Relaxed crystal structures

Na2MnGeO4 (Pc), relaxed in r2SCAN+U:
{"group": "Pc", "cell": {"a": 5.41, "b": 5.768, "c": 8.92, "beta": 127.16}, "sites": [["Na", "2a", 0, 0.1676, 0], ["Na", "2a", 0.2529, 0.3226, 0.7555], ["Mn", "2a", 0.7383, 0.32, 0.2478], ["Ge", "2a", 0.4872, 0.1813, 0.5021], ["O", "2a", 0.1435, 0.1995, 0.4823], ["O", "2a", 0.4131, 0.3004, 0.2967], ["O", "2a", 0.5941, 0.1125, 0.0217], ["O", "2a", 0.7799, 0.336, 0.7054]]}
